Relaxed structures from a DFT study of the asymmetric 33.6° grain boundary (-2 -13 5)/(-3 -3 2) (Σ33) in L12 Al3Sc

They can include metastable forms and reference structures, such as a clean host or a free molecule. Learned potentials proposed many of the starting structures, and made any amorphous part.

A form of the boundary (336 Al and 112 Sc atoms), relaxed in r2SCAN:
448
Lattice="13.5538 0 0.0104 0 17.338 -0.0108 5.9083 6.0034 33.5402" pbc="T T T"
Al 6.777 8.669 0
Sc 10.456 12.038 0.143
Al 10.467 3.365 0.178
Al 0.614 6.726 0.312
Al 0.617 15.408 0.271
Al 4.329 10.119 0.401
Sc 4.315 1.444 0.455
Al 8 13.49 0.546
Al 7.997 4.806 0.624
Sc 11.693 8.19 0.723
Al 11.702 16.864 0.716
Al 1.855 11.564 0.83
Al 1.845 2.91 0.91
Al 5.55 6.256 1.05
Sc 5.545 14.936 1.002
Al 9.217 0.979 1.188
Al 9.225 9.622 1.153
Sc 12.92 4.311 1.338
Al 12.935 13.008 1.252
Al 3.105 7.677 1.466
Al 3.084 16.37 1.455
Al 6.768 2.429 1.639
Sc 6.771 11.087 1.594
Al 10.461 14.457 1.717
Al 10.494 5.755 1.826
Al 0.638 9.121 1.838
Sc 0.622 0.482 1.89
Al 4.317 12.538 2.029
Al 4.311 3.878 2.061
Al 7.994 15.916 2.179
Sc 8.024 7.188 2.256
Al 11.7 10.585 2.278
Al 11.706 1.934 2.364
Al 1.831 5.31 2.515
Sc 1.829 13.963 2.461
Al 5.563 8.646 2.623
Al 5.558 17.349 2.645
Al 9.236 12.041 2.728
Sc 9.238 3.362 2.837
Al 12.983 6.657 2.944
Al 12.927 15.411 2.898
Al 3.077 1.458 3.027
Sc 3.1 10.101 2.987
Al 6.807 13.52 3.167
Al 6.768 4.805 3.297
Al 10.498 8.139 3.34
Sc 10.456 16.868 3.299
Al 0.613 11.55 3.43
Al 14.142 2.972 3.56
Sc 4.33 6.253 3.726
Al 4.287 14.943 3.66
Al 8.022 9.626 3.791
Sc 11.702 12.995 3.824
Al 7.993 1.001 3.898
Al 11.793 4.281 4.1
Al 1.841 7.586 4.134
Al 1.858 16.336 4.091
Al 5.548 11.093 4.204
Sc 5.458 2.45 4.256
Sc 12.975 9.097 4.314
Al 9.253 14.48 4.335
Al 9.264 5.683 4.495
Al 12.92 17.765 4.455
Al 2.94 3.944 4.646
Al 3.052 12.48 4.63
Al 6.782 7.123 4.909
Al 10.489 10.579 4.939
Sc 6.793 15.934 4.851
Al 10.5 1.881 5.052
Al 14.111 13.957 5.094
Al 4.37 8.694 5.201
Al 4.301 17.297 5.16
Sc 8.056 12.093 5.34
Sc 1.852 1.468 5.521
Al 7.94 3.327 5.481
Al 1.785 10.074 5.538
Al 11.828 6.602 5.559
Al 5.507 13.478 5.608
Al 11.688 15.493 5.573
Sc 9.255 8.107 5.909
Al 9.389 16.83 5.906
Al 12.847 11.487 6.034
Al 5.493 4.692 6.222
Al 6.809 9.689 6.287
Al 10.574 13.11 6.346
Sc 14.062 4.512 6.501
Sc 2.966 14.707 6.463
Al 12.748 1.94 6.611
Al 3.026 6.1 6.606
Al 14.141 7.612 6.701
Al 11.836 9.043 6.725
Al 14.064 16.557 6.704
Sc 10.578 4.295 6.815
Sc 4.342 11.104 6.889
Al 1.594 12.218 7.053
Al 3.155 3.343 7.238
Al 7.977 14.552 7.253
Sc 5.519 1.673 7.436
Al 2.96 8.693 7.441
Al 7.979 5.768 7.494
Sc 5.515 7.39 7.535
Al 5.436 16.042 7.495
Al 3.106 17.357 7.48
Sc 12.953 14.128 7.835
Al 7.866 17.404 7.943
Al 10.384 1.507 8.123
Al 8.11 2.997 8.065
Al 7.543 11.675 8.102
Al 5.431 13.45 8.152
Al 7.973 8.593 8.324
Al 10.392 7.252 8.387
Sc 10.251 10.343 8.503
Sc 10.331 15.917 8.466
Al 12.73 5.897 8.748
Al 9.894 13.173 8.725
Al 12.674 3.18 8.899
Al 12.992 11.509 8.904
Al 12.755 17.381 8.886
Al 12.883 8.794 9.055
Al 1.643 15.912 9.188
Sc 1.656 18.965 9.173
Al 1.644 4.465 9.26
Al 1.798 10.221 9.341
Sc 1.721 7.267 9.395
Sc 1.848 13.077 9.571
Al 4.215 3.018 9.739
Al 4.204 5.875 9.69
Al 4.192 8.813 9.799
Al 4.095 14.741 9.841
Al 4.258 17.536 9.815
Al 4.257 11.658 9.886
Sc 6.673 4.463 10.13
Al 6.667 18.919 10.138
Al 6.613 7.284 10.232
Sc 6.682 15.955 10.18
Sc 6.649 10.145 10.324
Al 6.717 13.052 10.392
Al 9.182 3.045 10.568
Al 9.145 5.847 10.556
Al 9.117 17.448 10.579
Al 9.151 8.775 10.737
Al 9.092 11.633 10.768
Al 9.141 14.601 10.792
Al 11.53 4.442 11.033
Sc 11.608 13.074 11.047
Al 11.628 15.967 11.016
Sc 11.572 7.311 11.113
Al 11.588 10.203 11.106
Sc 11.581 18.866 11.067
Al 14.027 3.005 11.478
Al 14.002 5.85 11.505
Al 14.036 14.575 11.486
Al 14.057 17.48 11.458
Al 14.068 8.743 11.571
Al 14.066 11.643 11.585
Sc 2.941 4.456 11.912
Al 2.956 18.915 11.9
Al 2.979 7.319 11.963
Sc 2.958 10.213 12.034
Sc 2.949 16.03 11.985
Al 2.999 13.121 12.057
Al 5.432 2.992 12.352
Al 5.428 5.858 12.384
Al 5.421 8.75 12.449
Al 5.433 14.576 12.434
Al 5.436 17.458 12.392
Al 5.438 11.654 12.463
Al 7.895 4.428 12.797
Al 7.883 16.015 12.848
Sc 7.899 18.886 12.798
Sc 7.885 7.314 12.854
Al 7.881 10.203 12.912
Sc 7.908 13.114 12.921
Al 10.361 17.433 13.242
Al 10.36 2.978 13.252
Al 10.343 5.864 13.259
Al 10.357 8.76 13.307
Al 10.369 11.657 13.299
Al 10.381 14.548 13.283
Sc 12.811 4.425 13.717
Al 12.812 7.305 13.719
Sc 12.826 10.201 13.722
Al 12.817 13.109 13.708
Sc 12.836 16.015 13.677
Al 12.825 18.892 13.69
Al 15.284 2.997 14.122
Al 15.284 5.871 14.137
Al 15.283 17.462 14.144
Al 15.284 8.754 14.18
Al 15.288 11.659 14.179
Al 15.285 14.568 14.159
Al 4.192 4.429 14.566
Sc 4.197 7.312 14.594
Al 4.196 10.208 14.624
Sc 4.205 13.116 14.616
Al 4.205 16.015 14.595
Sc 4.195 18.893 14.57
Al 6.663 2.996 15.001
Al 6.66 5.864 15.024
Al 6.662 14.572 15.041
Al 6.667 17.458 15.017
Al 6.66 8.754 15.051
Al 6.662 11.657 15.063
Sc 9.125 4.43 15.445
Al 9.122 7.311 15.468
Sc 9.123 10.209 15.484
Al 9.145 13.111 15.473
Sc 9.134 16.005 15.456
Al 9.134 18.887 15.451
Al 11.587 2.988 15.899
Al 11.581 5.868 15.902
Al 11.587 8.758 15.901
Al 11.594 11.66 15.887
Al 11.603 14.565 15.887
Al 11.592 17.455 15.884
Al 14.056 4.428 16.336
Sc 14.05 7.306 16.333
Al 14.057 10.205 16.326
Sc 14.057 13.112 16.323
Al 14.064 16.01 16.323
Sc 14.059 18.895 16.33
Al 2.963 5.866 16.76
Al 2.969 8.751 16.775
Al 2.967 11.66 16.77
Al 2.965 14.57 16.754
Al 2.971 17.454 16.769
Al 2.967 20.329 16.759
Sc 5.429 4.426 17.21
Al 5.424 7.311 17.217
Sc 5.43 10.209 17.216
Al 5.431 13.115 17.214
Sc 5.438 16.014 17.206
Al 5.431 18.892 17.204
Al 7.9 14.562 17.638
Al 7.906 17.452 17.638
Al 7.901 20.332 17.64
Al 7.895 5.866 17.656
Al 7.885 8.755 17.652
Al 7.894 11.66 17.652
Al 10.354 4.434 18.089
Sc 10.354 7.315 18.083
Al 10.343 10.209 18.066
Sc 10.364 13.111 18.056
Al 10.366 16.01 18.072
Sc 10.363 18.891 18.094
Al 12.821 5.863 18.522
Al 12.826 8.748 18.499
Al 12.826 11.664 18.477
Al 12.827 14.567 18.488
Al 12.827 17.457 18.515
Al 12.825 20.324 18.539
Al 15.283 7.305 18.944
Sc 15.282 10.204 18.924
Al 15.292 13.113 18.916
Sc 15.29 16.008 18.946
Sc 15.292 4.428 18.97
Al 15.296 18.891 18.974
Al 4.204 5.859 19.395
Al 4.203 8.753 19.38
Al 4.2 11.661 19.36
Al 4.203 14.566 19.36
Al 4.204 17.449 19.402
Al 4.203 20.324 19.417
Al 6.663 4.429 19.849
Al 6.671 10.211 19.831
Sc 6.662 13.12 19.817
Al 6.676 16.015 19.821
Sc 6.676 18.896 19.822
Sc 6.652 7.306 19.863
Al 9.119 11.663 20.24
Al 9.131 14.56 20.233
Al 9.127 5.887 20.297
Al 9.107 8.773 20.257
Al 9.145 17.456 20.28
Al 9.128 20.343 20.288
Sc 11.58 10.207 20.618
Al 11.607 13.117 20.627
Sc 11.589 4.434 20.742
Al 11.604 7.305 20.691
Sc 11.603 16.007 20.686
Al 11.593 18.893 20.742
Al 14.052 5.863 21.147
Al 14.055 8.744 21.105
Al 14.05 11.667 21.076
Al 14.067 14.571 21.091
Al 14.059 17.463 21.156
Al 14.056 20.328 21.187
Al 16.488 10.2 21.482
Sc 16.529 13.108 21.505
Al 16.531 4.406 21.639
Sc 16.539 7.291 21.554
Al 16.509 16.002 21.577
Sc 16.547 18.864 21.627
Al 5.422 11.678 21.954
Al 5.419 14.577 21.968
Al 5.486 17.471 22.034
Al 5.43 5.841 22.081
Al 5.452 8.746 22.054
Al 5.461 20.315 22.061
Al 7.899 13.117 22.433
Sc 7.916 16.01 22.426
Sc 7.907 4.454 22.473
Al 7.859 7.354 22.524
Sc 7.88 10.246 22.492
Al 7.957 18.879 22.507
Al 10.347 8.719 22.747
Al 10.395 11.687 22.772
Al 10.337 14.545 22.802
Al 10.371 5.872 22.96
Al 10.342 17.473 22.983
Al 10.305 20.275 22.971
Al 12.771 10.268 23.147
Sc 12.839 13.176 23.215
Al 12.875 16.036 23.308
Al 12.821 4.402 23.401
Sc 12.805 7.365 23.359
Sc 12.815 18.857 23.41
Al 15.23 5.785 23.725
Al 15.393 8.58 23.698
Al 15.231 11.663 23.654
Al 15.296 14.508 23.74
Al 15.284 17.446 23.85
Al 15.273 20.303 23.801
Sc 17.64 10.243 23.969
Sc 17.767 16.053 24.144
Al 17.69 13.1 24.198
Al 4.291 7.408 24.341
Al 4.29 18.855 24.269
Sc 17.832 21.693 24.356
Al 6.605 14.527 24.484
Al 6.496 11.811 24.636
Al 6.813 20.14 24.64
Al 6.733 5.939 24.654
Al 9.594 10.147 24.814
Al 6.758 17.424 24.791
Sc 9.237 12.977 25.037
Sc 9.157 7.403 25.074
Al 11.515 14.727 25.215
Al 9.096 16.069 25.153
Al 14.057 9.87 25.387
Al 11.945 11.645 25.437
Al 9.104 21.814 25.417
Al 11.377 20.323 25.474
Al 11.622 5.916 25.596
Sc 6.535 9.192 25.704
Al 14.052 7.278 26.044
Sc 13.973 15.931 26.004
Al 11.509 17.553 26.045
Al 16.382 5.964 26.059
Al 16.527 14.628 26.099
Sc 13.969 21.647 26.103
Al 11.511 8.768 26.286
Al 16.333 19.977 26.302
Al 17.893 11.103 26.487
Sc 15.146 12.216 26.65
Sc 8.91 19.025 26.725
Al 5.424 6.764 26.835
Al 7.652 14.277 26.814
Al 5.346 15.708 26.838
Al 16.461 17.221 26.934
Al 6.739 21.38 26.929
Sc 5.426 18.809 27.039
Sc 16.522 8.614 27.076
Al 8.914 10.211 27.193
Al 12.679 13.631 27.252
Al 13.994 18.629 27.318
Al 6.641 11.834 27.506
Al 10.098 6.491 27.633
Sc 10.232 15.213 27.63
Al 13.98 9.843 27.931
Al 7.8 7.828 27.966
Al 17.703 13.246 28.001
Al 7.659 16.718 27.981
Sc 17.636 21.853 28.018
Al 11.548 19.994 28.058
Sc 11.432 11.227 28.2
Al 15.118 14.627 28.338
Al 15.186 6.024 28.38
Al 5.377 9.364 28.445
Al 8.988 21.44 28.487
Al 8.998 12.742 28.601
Al 12.706 16.197 28.63
Sc 12.695 7.387 28.688
Al 16.436 10.84 28.91
Al 16.548 19.377 28.893
Al 10.224 17.638 29.045
Al 6.568 5.556 29.085
Al 10.235 8.841 29.205
Sc 6.513 14.223 29.225
Al 13.94 12.227 29.336
Sc 14.029 20.87 29.284
Al 17.63 6.984 29.448
Al 17.647 15.734 29.405
Al 7.695 19.04 29.439
Al 11.495 22.319 29.642
Sc 7.786 10.326 29.715
Al 11.466 13.694 29.749
Sc 15.158 17.067 29.813
Al 15.201 8.378 29.88
Al 5.346 20.348 29.979
Al 5.321 11.771 30.099
Sc 9.032 6.452 30.24
Al 8.989 15.182 30.199
Al 12.72 18.515 30.243
Al 12.681 9.8 30.372
Al 16.411 21.862 30.512
Al 6.561 7.91 30.641
Sc 16.388 13.219 30.552
Al 6.505 16.664 30.595
Sc 10.25 19.959 30.703
Al 10.252 11.28 30.811
Al 13.93 5.971 30.894
Al 13.924 14.674 30.916
Al 17.656 18.011 31.025
Sc 17.659 9.357 31.079
Al 7.782 21.386 31.175
Al 7.787 12.736 31.261
Sc 11.464 16.133 31.283
Al 11.493 7.405 31.36
Al 15.171 10.783 31.51
Al 15.177 19.442 31.478
Sc 18.866 22.838 31.65
Al 18.85 14.2 31.702
Al 8.994 17.566 31.713
Al 9.027 8.864 31.823
Sc 12.716 12.233 31.946
Al 12.72 20.892 31.9
Al 16.404 6.95 32.084
Al 16.382 15.643 32.073
Sc 6.568 19.01 32.201
Al 6.553 10.312 32.288
Al 10.263 13.699 32.386
Al 10.271 22.341 32.351
Sc 13.943 8.385 32.537
Al 13.938 17.065 32.49
Al 17.643 20.41 32.629
Al 17.633 11.757 32.71
Al 7.786 6.456 32.823
Sc 7.794 15.13 32.816
Al 11.491 18.515 32.915
Al 11.487 9.831 32.993
Al 15.158 13.201 33.139
Sc 15.173 21.877 33.085
Al 18.874 16.595 33.227
Al 18.87 7.913 33.269
Sc 9.032 11.282 33.396
Al 9.021 19.956 33.362
Al 12.685 6.003 33.54

A form of the boundary (336 Al and 112 Sc atoms), relaxed in r2SCAN:
448
Lattice="13.5538 0 0.0008 0 17.338 0.0151 5.9288 5.9533 33.5436" pbc="T T T"
Al 6.777 0 0
Sc 10.456 12.038 0.143
Al 10.467 3.365 0.177
Al 0.614 6.726 0.312
Al 0.617 15.408 0.271
Al 4.329 10.119 0.401
Sc 4.315 1.444 0.455
Al 8 13.49 0.546
Al 7.997 4.806 0.624
Sc 11.693 8.19 0.723
Al 11.702 16.864 0.716
Al 1.855 11.564 0.83
Al 1.845 2.91 0.91
Al 5.55 6.256 1.049
Sc 5.545 14.936 1.003
Al 9.216 0.979 1.188
Al 9.225 9.621 1.154
Sc 12.92 4.311 1.338
Al 12.935 13.009 1.252
Al 3.105 7.677 1.466
Al 3.084 16.37 1.456
Al 6.768 2.429 1.639
Sc 6.771 11.087 1.594
Al 10.461 14.457 1.717
Al 10.494 5.755 1.826
Al 0.638 9.121 1.838
Sc 0.622 0.483 1.89
Al 4.317 12.538 2.029
Al 4.311 3.879 2.061
Al 7.994 15.916 2.179
Sc 8.024 7.188 2.256
Al 11.7 10.585 2.278
Al 11.706 1.934 2.364
Al 1.831 5.31 2.514
Sc 1.829 13.963 2.461
Al 5.563 8.646 2.623
Al 5.558 17.349 2.645
Al 9.235 12.041 2.728
Sc 9.238 3.361 2.836
Al 12.983 6.657 2.944
Al 12.926 15.411 2.898
Al 3.077 1.459 3.027
Sc 3.1 10.102 2.987
Al 6.807 13.52 3.168
Al 6.767 4.805 3.297
Al 10.498 8.139 3.34
Sc 10.456 16.868 3.299
Al 0.612 11.55 3.429
Al 14.142 2.973 3.56
Sc 4.33 6.253 3.725
Al 4.288 14.942 3.661
Al 8.022 9.626 3.791
Sc 11.702 12.995 3.825
Al 7.993 1.002 3.898
Al 11.793 4.28 4.1
Al 1.84 7.586 4.133
Al 1.857 16.336 4.091
Al 5.548 11.094 4.204
Sc 5.458 2.45 4.255
Sc 12.974 9.097 4.314
Al 9.253 14.48 4.335
Al 9.264 5.683 4.493
Al 12.919 17.765 4.455
Al 2.94 3.944 4.645
Al 3.052 12.48 4.629
Al 6.781 7.123 4.908
Al 10.489 10.578 4.939
Sc 6.793 15.934 4.852
Al 10.5 1.881 5.052
Al 14.109 13.958 5.094
Al 4.369 8.693 5.201
Al 4.301 17.297 5.16
Sc 8.057 12.094 5.341
Sc 1.852 1.468 5.521
Al 7.94 3.327 5.481
Al 1.784 10.074 5.538
Al 11.828 6.601 5.558
Al 5.51 13.478 5.612
Al 11.687 15.495 5.573
Sc 9.254 8.106 5.909
Al 9.388 16.831 5.906
Al 12.846 11.487 6.034
Al 5.494 4.691 6.222
Al 6.808 9.69 6.289
Al 10.575 13.111 6.347
Sc 14.062 4.511 6.5
Sc 2.964 14.707 6.46
Al 12.749 1.94 6.611
Al 3.026 6.1 6.604
Al 14.141 7.612 6.7
Al 11.835 9.041 6.725
Al 14.064 16.558 6.703
Sc 10.577 4.295 6.814
Sc 4.338 11.102 6.888
Al 1.593 12.218 7.051
Al 3.155 3.345 7.238
Al 7.966 14.551 7.258
Sc 5.517 1.673 7.436
Al 2.96 8.692 7.44
Al 7.978 5.767 7.495
Sc 5.515 7.389 7.535
Al 5.433 16.04 7.496
Al 3.105 17.357 7.48
Sc 12.951 14.13 7.837
Al 7.864 17.404 7.942
Al 10.382 1.506 8.12
Al 8.109 2.996 8.065
Al 7.533 11.679 8.101
Al 5.41 13.449 8.156
Al 7.973 8.591 8.324
Al 10.392 7.251 8.386
Sc 10.249 10.344 8.5
Sc 10.328 15.916 8.463
Al 12.729 5.897 8.748
Al 9.883 13.173 8.723
Al 12.673 3.18 8.898
Al 12.993 11.51 8.904
Al 12.753 17.38 8.884
Al 12.882 8.794 9.055
Sc 1.654 1.628 9.166
Al 1.641 15.912 9.198
Al 1.642 4.465 9.269
Al 1.797 10.22 9.341
Sc 1.719 7.266 9.395
Sc 1.85 13.077 9.569
Al 4.214 3.018 9.739
Al 4.203 5.874 9.689
Al 4.19 8.811 9.799
Al 4.093 14.746 9.847
Al 4.256 17.536 9.814
Al 4.256 11.653 9.886
Sc 6.671 4.463 10.129
Al 6.665 18.918 10.138
Al 6.612 7.283 10.232
Sc 6.681 15.956 10.18
Sc 6.648 10.144 10.323
Al 6.714 13.053 10.39
Al 9.181 3.045 10.568
Al 9.144 5.848 10.555
Al 9.116 17.448 10.577
Al 9.15 8.775 10.736
Al 9.09 11.632 10.767
Al 9.14 14.602 10.791
Al 11.529 4.442 11.032
Sc 11.604 13.073 11.045
Al 11.628 15.966 11.013
Sc 11.571 7.311 11.113
Al 11.587 10.203 11.104
Sc 11.579 18.866 11.066
Al 14.025 3.005 11.477
Al 14.001 5.85 11.505
Al 14.034 14.574 11.483
Al 14.056 17.48 11.456
Al 14.067 8.743 11.57
Al 14.065 11.644 11.583
Sc 2.939 4.457 11.912
Al 2.955 18.915 11.9
Al 2.977 7.318 11.962
Sc 2.957 10.213 12.034
Sc 2.946 16.03 11.987
Al 2.997 13.121 12.057
Al 5.43 2.992 12.351
Al 5.427 5.858 12.383
Al 5.42 8.75 12.449
Al 5.431 14.577 12.435
Al 5.434 17.458 12.392
Al 5.437 11.653 12.462
Al 7.894 4.428 12.796
Al 7.882 16.015 12.847
Sc 7.898 18.887 12.797
Sc 7.884 7.314 12.853
Al 7.879 10.204 12.911
Sc 7.906 13.114 12.92
Al 10.359 17.433 13.241
Al 10.359 2.977 13.251
Al 10.341 5.865 13.258
Al 10.355 8.76 13.306
Al 10.368 11.657 13.298
Al 10.379 14.548 13.282
Sc 12.81 4.425 13.717
Al 12.81 7.305 13.718
Sc 12.824 10.201 13.721
Al 12.815 13.109 13.707
Sc 12.834 16.015 13.675
Al 12.823 18.892 13.689
Al 15.283 2.997 14.122
Al 15.283 5.871 14.137
Al 15.281 17.462 14.144
Al 15.283 8.754 14.179
Al 15.287 11.66 14.178
Al 15.283 14.567 14.158
Al 4.19 4.429 14.565
Sc 4.196 7.312 14.593
Al 4.195 10.208 14.623
Sc 4.204 13.116 14.615
Al 4.203 16.016 14.595
Sc 4.194 18.893 14.569
Al 6.662 2.997 15
Al 6.659 5.864 15.023
Al 6.66 14.573 15.04
Al 6.665 17.458 15.016
Al 6.659 8.754 15.051
Al 6.661 11.657 15.062
Sc 9.124 4.43 15.445
Al 9.132 18.887 15.45
Al 9.12 7.311 15.467
Sc 9.122 10.209 15.483
Al 9.144 13.111 15.472
Sc 9.133 16.005 15.456
Al 11.585 2.988 15.898
Al 11.58 5.868 15.901
Al 11.586 8.758 15.901
Al 11.592 11.66 15.886
Al 11.601 14.565 15.886
Al 11.591 17.454 15.883
Al 14.055 4.428 16.335
Sc 14.048 7.306 16.333
Al 14.055 10.205 16.325
Sc 14.056 13.112 16.322
Al 14.062 16.01 16.322
Sc 14.058 18.895 16.329
Al 2.965 2.991 16.769
Al 16.515 5.866 16.77
Al 2.968 8.751 16.774
Al 2.965 11.66 16.769
Al 2.963 14.569 16.763
Al 2.97 17.454 16.768
Sc 5.427 4.426 17.209
Al 5.423 7.311 17.216
Sc 5.429 10.209 17.216
Al 5.429 13.115 17.213
Sc 5.436 16.014 17.205
Al 5.43 18.892 17.203
Al 7.899 14.562 17.637
Al 7.905 17.452 17.637
Al 7.9 20.332 17.64
Al 7.894 5.866 17.655
Al 7.884 8.755 17.652
Al 7.893 11.66 17.652
Al 10.352 4.434 18.088
Sc 10.352 7.315 18.082
Al 10.341 10.209 18.066
Sc 10.363 13.111 18.055
Al 10.365 16.01 18.071
Sc 10.361 18.891 18.093
Al 12.82 5.863 18.522
Al 12.824 8.748 18.498
Al 12.824 11.664 18.476
Al 12.826 14.567 18.487
Al 12.826 17.456 18.515
Al 12.823 20.324 18.538
Al 15.281 7.305 18.943
Sc 15.281 10.205 18.923
Al 15.29 13.113 18.915
Sc 15.289 16.008 18.945
Sc 15.291 4.428 18.969
Al 15.295 18.891 18.973
Al 4.203 5.859 19.394
Al 4.201 8.753 19.38
Al 4.198 11.661 19.359
Al 4.202 14.566 19.359
Al 4.202 17.449 19.401
Al 4.202 20.324 19.416
Al 6.661 4.429 19.849
Al 6.67 10.212 19.831
Sc 6.661 13.12 19.817
Al 6.674 16.016 19.82
Sc 6.675 18.896 19.821
Sc 6.651 7.306 19.863
Al 9.117 11.664 20.24
Al 9.129 14.56 20.232
Al 9.125 5.887 20.297
Al 9.105 8.773 20.256
Al 9.143 17.456 20.28
Al 9.126 20.343 20.287
Sc 11.579 10.206 20.618
Al 11.605 13.117 20.627
Sc 11.587 4.434 20.741
Al 11.603 7.305 20.691
Sc 11.601 16.007 20.685
Al 11.591 18.893 20.742
Al 14.05 5.862 21.146
Al 14.053 8.744 21.103
Al 14.048 11.667 21.076
Al 14.065 14.57 21.089
Al 14.058 17.463 21.155
Al 14.054 20.329 21.186
Al 16.487 10.2 21.48
Sc 16.528 13.108 21.504
Al 16.53 4.405 21.638
Sc 16.539 7.29 21.551
Al 16.507 16.002 21.576
Sc 16.545 18.864 21.626
Al 5.42 11.677 21.955
Al 5.417 14.577 21.968
Al 5.484 17.471 22.033
Al 5.429 5.841 22.082
Al 5.451 8.747 22.055
Al 5.459 20.315 22.061
Al 7.898 13.117 22.434
Sc 7.914 16.01 22.425
Sc 7.906 4.454 22.472
Al 7.857 7.355 22.525
Sc 7.881 10.247 22.493
Al 7.956 18.879 22.506
Al 10.345 8.718 22.747
Al 10.395 11.689 22.771
Al 10.335 14.546 22.802
Al 10.368 5.872 22.961
Al 10.34 17.473 22.983
Al 10.304 20.275 22.97
Al 12.771 10.268 23.148
Sc 12.837 13.177 23.215
Al 12.873 16.037 23.306
Al 12.819 4.402 23.4
Sc 12.803 7.364 23.358
Sc 12.813 18.858 23.409
Al 15.229 5.784 23.724
Al 15.392 8.575 23.691
Al 15.229 11.667 23.652
Al 15.294 14.51 23.739
Al 15.282 17.447 23.849
Al 15.271 20.303 23.799
Sc 17.634 10.244 23.969
Sc 17.765 16.054 24.143
Al 17.687 13.101 24.197
Al 17.843 7.408 24.34
Al 4.288 18.856 24.268
Sc 17.83 4.355 24.357
Al 6.603 14.527 24.483
Al 6.492 11.811 24.634
Al 6.812 20.14 24.64
Al 6.732 5.94 24.654
Al 9.602 10.148 24.815
Al 6.756 17.424 24.79
Sc 9.235 12.976 25.038
Sc 9.157 7.405 25.075
Al 11.512 14.729 25.214
Al 9.093 16.069 25.152
Al 14.074 9.871 25.382
Al 11.952 11.642 25.437
Al 9.102 21.815 25.418
Al 11.376 20.324 25.473
Al 11.621 5.917 25.596
Sc 6.533 9.19 25.701
Al 14.051 7.28 26.042
Sc 13.97 15.931 26.003
Al 11.506 17.554 26.043
Al 16.38 5.964 26.058
Al 16.525 14.629 26.098
Sc 13.967 21.648 26.102
Al 11.519 8.77 26.28
Al 16.33 19.976 26.3
Al 17.892 11.102 26.487
Sc 15.146 12.218 26.65
Sc 8.908 19.025 26.724
Al 5.421 6.763 26.835
Al 7.65 14.279 26.813
Al 5.344 15.708 26.838
Al 16.459 17.221 26.934
Al 6.735 21.38 26.927
Sc 5.423 18.809 27.038
Sc 16.52 8.613 27.078
Al 8.909 10.21 27.191
Al 12.676 13.631 27.249
Al 13.991 18.63 27.316
Al 6.639 11.834 27.504
Al 10.097 6.489 27.632
Sc 10.23 15.214 27.629
Al 13.974 9.843 27.926
Al 7.798 7.826 27.965
Al 17.7 13.247 28
Al 7.657 16.719 27.98
Sc 17.633 21.852 28.017
Al 11.544 19.994 28.057
Sc 11.428 11.227 28.197
Al 15.115 14.627 28.337
Al 15.184 6.023 28.378
Al 5.375 9.363 28.444
Al 8.985 21.44 28.486
Al 8.995 12.742 28.599
Al 12.704 16.197 28.63
Sc 12.692 7.386 28.686
Al 16.432 10.84 28.909
Al 16.544 19.377 28.893
Al 10.22 17.638 29.045
Al 6.565 5.556 29.083
Al 10.232 8.841 29.203
Sc 6.51 14.224 29.224
Al 13.937 12.227 29.334
Sc 14.026 20.871 29.283
Al 17.627 6.984 29.447
Al 17.644 15.734 29.405
Al 7.692 19.04 29.438
Al 11.492 22.319 29.64
Sc 7.783 10.326 29.713
Al 11.463 13.694 29.747
Sc 15.155 17.067 29.813
Al 15.197 8.378 29.877
Al 5.343 20.348 29.978
Al 18.873 11.771 30.109
Sc 9.029 6.452 30.239
Al 8.986 15.182 30.198
Al 12.717 18.515 30.241
Al 12.678 9.8 30.37
Al 16.408 21.862 30.511
Al 6.558 7.91 30.64
Sc 16.385 13.219 30.551
Al 6.502 16.664 30.594
Sc 10.247 19.959 30.702
Al 10.249 11.28 30.81
Al 13.927 5.971 30.893
Al 13.921 14.674 30.915
Al 17.653 18.011 31.024
Sc 17.656 9.357 31.077
Al 7.778 21.386 31.174
Al 7.785 12.736 31.26
Sc 11.461 16.133 31.282
Al 11.49 7.405 31.359
Al 15.168 10.783 31.509
Al 15.174 19.442 31.477
Sc 18.863 22.838 31.648
Al 18.847 14.2 31.7
Al 8.991 17.566 31.712
Al 9.024 8.864 31.821
Sc 12.713 12.233 31.944
Al 12.717 20.892 31.899
Al 16.401 6.95 32.082
Al 16.379 15.643 32.072
Sc 6.565 19.01 32.2
Al 6.55 10.312 32.286
Al 10.26 13.699 32.384
Al 10.268 22.341 32.35
Sc 13.94 8.385 32.535
Al 13.934 17.065 32.489
Al 17.64 20.41 32.628
Al 17.63 11.757 32.708
Al 7.783 6.456 32.822
Sc 7.791 15.13 32.815
Al 11.488 18.515 32.914
Al 11.484 9.831 32.992
Al 15.155 13.201 33.137
Sc 15.17 21.877 33.083
Al 18.871 16.595 33.226
Al 18.867 7.913 33.267
Sc 9.029 11.282 33.395
Al 9.018 19.956 33.361
Al 12.706 14.622 33.544
